Relaxed surfaces of Li2ThI6 (P-31m)

Miller indices refer to the conventional cell with roughly a = 7.4 Å, c = 7.0 Å. A slab's termination, or an adsorbate's site, needn't be the most stable one. Unless it was free, the lattice is the bulk crystal's, which may come from another functional.

A (10-10) slab (12 I, 4 Li and 2 Th atoms), relaxed in r2SCAN+rVV10:
18
Lattice="6.8794 0 0 0 7.4317 0 0 0 26.4252" pbc="T T F"
I 1.733 1.366 7.747
I 5.146 6.066 7.747
Li 0 3.716 8.275
Th 3.44 0 9.884
I 5.183 2.517 10.089
I 1.697 4.915 10.089
I 1.715 1.251 12.128
I 5.165 6.181 12.128
Li 0 3.716 12.286
Li 0 0 14.139
I 5.165 2.465 14.297
I 1.715 4.967 14.297
I 1.697 1.199 16.337
I 5.183 6.233 16.337
Th 3.44 3.716 16.541
Li 0 0 18.15
I 5.146 2.35 18.678
I 1.733 5.082 18.678

A (10-10) slab with CO added as an adsorbate (1 C, 12 I, 4 Li, 1 O and 2 Th atoms), relaxed in r2SCAN+rVV10 with the first 9 atoms held:
20
Lattice="6.8794 0 0 0 7.4317 0 0 0 26.4252" pbc="T T F"
I 1.733 1.366 6.497
I 5.146 6.066 6.497
Li 0 3.716 7.025
Th 3.44 0 8.634
I 5.183 2.517 8.839
I 1.697 4.915 8.839
I 1.715 1.251 10.878
I 5.165 6.181 10.878
Li 0 3.716 11.036
Li 6.864 7.428 12.905
I 5.179 2.462 13.035
I 1.709 4.979 13.037
I 1.705 1.195 15.071
I 5.207 6.236 15.157
Th 3.448 3.725 15.26
Li 0.092 0.039 17.006
I 5.089 2.366 17.44
I 1.712 4.971 17.439
C 1.201 0.886 18.719
O 1.825 1.356 19.526

A (10-10) slab with CO added as an adsorbate (1 C, 12 I, 4 Li, 1 O and 2 Th atoms), relaxed in r2SCAN+rVV10 with the first 9 atoms held:
20
Lattice="6.8794 0 0 0 7.4317 0 0 0 26.4252" pbc="T T F"
I 1.733 1.366 6.497
I 5.146 6.066 6.497
Li 0 3.716 7.025
Th 3.44 0 8.634
I 5.183 2.517 8.839
I 1.697 4.915 8.839
I 1.715 1.251 10.878
I 5.165 6.181 10.878
Li 0 3.716 11.036
Li 0.077 7.422 12.838
I 5.119 2.489 13.129
I 1.682 4.913 13.085
I 5.044 6.268 14.842
I 1.628 1.182 15.082
Th 3.408 3.714 15.408
Li 6.76 7.345 16.729
I 1.205 4.836 17.306
I 4.891 1.93 17.501
C 4.278 4.994 17.577
O 4.643 5.554 18.491

A (10-10) slab with CO added as an adsorbate (1 C, 12 I, 4 Li, 1 O and 2 Th atoms), relaxed in r2SCAN+rVV10 with the first 9 atoms held:
20
Lattice="6.8794 0 0 0 7.4317 0 0 0 26.4252" pbc="T T F"
I 1.733 1.366 6.497
I 5.146 6.066 6.497
Li 0 3.716 7.025
Th 3.44 0 8.634
I 5.183 2.517 8.839
I 1.697 4.915 8.839
I 1.715 1.251 10.878
I 5.165 6.181 10.878
Li 0 3.716 11.036
Li 0.021 0.003 12.912
I 5.165 2.45 13.035
I 1.701 4.968 13.037
I 5.177 6.235 15.051
I 1.657 1.204 15.185
Th 3.431 3.704 15.26
Li 6.728 7.364 17.039
I 5.179 2.467 17.439
I 1.815 5.103 17.439
O 5.656 6.494 18.695
C 5.01 5.893 19.403
